Relaxed surfaces of Sc3RhO6 (R-3)

Miller indices refer to the conventional cell with roughly a = 8.9 Å, c = 10.4 Å. A slab's termination, or an adsorbate's site, needn't be the most stable one. Unless it was free, the lattice is the bulk crystal's, which may come from another functional.

A (01-12) slab with CO added as an adsorbate (1 C, 25 O, 4 Rh and 12 Sc atoms), relaxed in r2SCAN with the first 12 atoms held:
42
Lattice="6.1506 0 0 0 8.8318 0 0 0 24.1855" pbc="T T F"
O 5.366 0.848 6.184
Sc 4.196 1.944 7.218
O 3.428 7.749 7.212
Sc 5.503 8.144 7.334
O 5.422 6.034 7.447
O 2.332 1.707 7.905
Sc 3.47 5.927 7.996
O 4.071 3.808 8.144
Rh 5.921 4.511 8.602
O 4.721 0.714 8.778
O 0.873 8.109 8.839
Rh 2.807 8.8 8.835
O 1.723 5.045 8.879
Sc 2.327 3.054 9.437
O 3.363 7.007 9.728
O 0.29 2.899 9.835
Sc 0.11 0.792 10.161
Sc 1.269 6.599 10.207
O 5.696 5.357 10.361
O 2.142 1.069 10.486
O 3.393 3.342 11.173
O 6.112 7.891 11.418
Sc 5.431 3.596 11.535
Sc 4.359 6.678 11.481
O 5.233 1.513 11.882
O 2.274 6.215 11.933
Sc 3.175 1.382 12.205
Rh 2.749 4.428 12.848
O 4.68 5.129 12.84
O 3.81 8.219 12.774
O 0.831 3.688 12.893
Rh 5.688 0.017 13.228
O 1.489 0.581 13.489
Sc 2.061 7.299 13.628
O 3.19 2.682 13.786
O 0.124 7.186 14.186
Sc 0.042 5.081 14.35
Sc 1.317 2.425 14.435
O 2.107 5.497 14.457
C 5.046 0.629 14.839
O 0.155 3.532 15.475
O 4.538 0.75 15.855

A (01-12) slab with H2O added as an adsorbate (2 H, 25 O, 4 Rh and 12 Sc atoms), relaxed in r2SCAN with the first 12 atoms held:
43
Lattice="6.1506 0 0 0 8.8318 0 0 0 24.1855" pbc="T T F"
O 5.366 0.848 6.184
Sc 4.196 1.944 7.218
O 3.428 7.749 7.212
Sc 5.503 8.144 7.334
O 5.422 6.034 7.447
O 2.332 1.707 7.905
Sc 3.47 5.927 7.996
O 4.071 3.808 8.144
Rh 5.921 4.511 8.602
O 4.721 0.714 8.778
O 0.873 8.109 8.839
Rh 2.807 8.8 8.835
O 1.724 5.031 8.881
Sc 2.333 3.048 9.455
O 3.331 7.003 9.733
O 0.298 2.906 9.841
Sc 0.103 0.793 10.164
Sc 1.243 6.588 10.196
O 5.664 5.347 10.357
O 2.159 1.057 10.499
O 3.332 3.341 11.26
O 6.065 7.858 11.306
Sc 5.401 3.608 11.523
Sc 4.328 6.705 11.484
O 5.195 1.554 11.868
O 2.23 6.199 11.96
Sc 3.135 1.362 12.237
O 3.82 8.245 12.776
O 0.769 3.71 12.945
Rh 2.7 4.467 12.922
O 4.635 5.158 12.851
Rh 5.759 8.827 13.093
O 1.528 0.629 13.401
Sc 2.066 7.384 13.633
O 3.05 2.738 14.028
O 0.133 7.276 14.237
Sc 0.046 5.219 14.317
Sc 0.872 2.369 14.5
O 2.107 5.576 14.495
H 3.809 2.816 14.628
O 5.426 0.998 14.82
H 5.479 0.285 15.469
O 6.091 3.701 15.491

A (01-12) slab with H2O added as an adsorbate (2 H, 25 O, 4 Rh and 12 Sc atoms), relaxed in r2SCAN with the first 12 atoms held:
43
Lattice="6.1506 0 0 0 8.8318 0 0 0 24.1855" pbc="T T F"
O 5.366 0.848 6.184
Sc 4.196 1.944 7.218
O 3.428 7.749 7.212
Sc 5.503 8.144 7.334
O 5.422 6.034 7.447
O 2.332 1.707 7.905
Sc 3.47 5.927 7.996
O 4.071 3.808 8.144
Rh 5.921 4.511 8.602
O 4.721 0.714 8.778
O 0.873 8.109 8.839
Rh 2.807 8.8 8.835
O 1.723 5.036 8.879
Sc 2.331 3.049 9.447
O 3.337 7.003 9.736
O 0.298 2.911 9.842
Sc 0.113 0.794 10.157
Sc 1.248 6.589 10.202
O 5.672 5.346 10.363
O 2.154 1.072 10.491
O 3.352 3.361 11.23
O 6.066 7.849 11.321
Sc 5.399 3.602 11.525
Sc 4.33 6.703 11.484
O 5.223 1.548 11.845
O 2.238 6.21 11.97
Sc 3.171 1.383 12.234
O 3.822 8.244 12.788
Rh 2.708 4.431 12.917
O 4.644 5.148 12.867
O 0.753 3.727 12.984
Rh 5.753 0.015 13.091
O 1.525 0.605 13.399
Sc 2.088 7.371 13.627
O 3.083 2.657 13.9
O 0.13 7.242 14.18
Sc 0.043 5.276 14.292
Sc 1.129 2.354 14.407
O 2.077 5.538 14.496
O 5.518 1.193 14.745
H 4.696 1.71 14.659
O 0.122 3.746 15.698
H 5.56 3.38 16.227

A (01-12) slab (24 O, 4 Rh and 12 Sc atoms), relaxed in r2SCAN with the first 12 atoms held:
40
Lattice="6.1506 0 0 0 8.8318 0 0 0 24.1855" pbc="T T F"
O 5.366 0.848 6.184
Sc 4.196 1.944 7.218
O 3.428 7.749 7.212
Sc 5.503 8.144 7.334
O 5.422 6.034 7.447
O 2.332 1.707 7.905
Sc 3.47 5.927 7.996
O 4.071 3.808 8.144
Rh 5.921 4.511 8.602
O 4.721 0.714 8.778
O 0.873 8.109 8.839
Rh 2.807 8.8 8.835
O 1.723 5.039 8.877
Sc 2.349 3.053 9.45
O 3.343 6.997 9.726
O 0.308 2.913 9.832
Sc 0.123 0.829 10.137
Sc 1.264 6.582 10.191
O 5.687 5.353 10.363
O 2.163 1.063 10.504
O 3.405 3.358 11.181
O 6.033 7.898 11.323
Sc 5.445 3.591 11.548
Sc 4.304 6.668 11.495
O 5.259 1.505 11.853
O 2.225 6.254 11.959
Sc 3.219 1.365 12.236
O 4.695 5.141 12.848
O 3.843 8.21 12.809
O 0.846 3.706 12.906
Rh 2.759 4.45 12.851
Rh 5.797 8.738 13.084
O 1.497 0.607 13.538
Sc 2.096 7.323 13.69
O 3.228 2.71 13.779
O 0.143 7.216 14.239
Sc 0.063 5.103 14.352
Sc 1.363 2.467 14.462
O 2.134 5.499 14.474
O 0.192 3.562 15.495
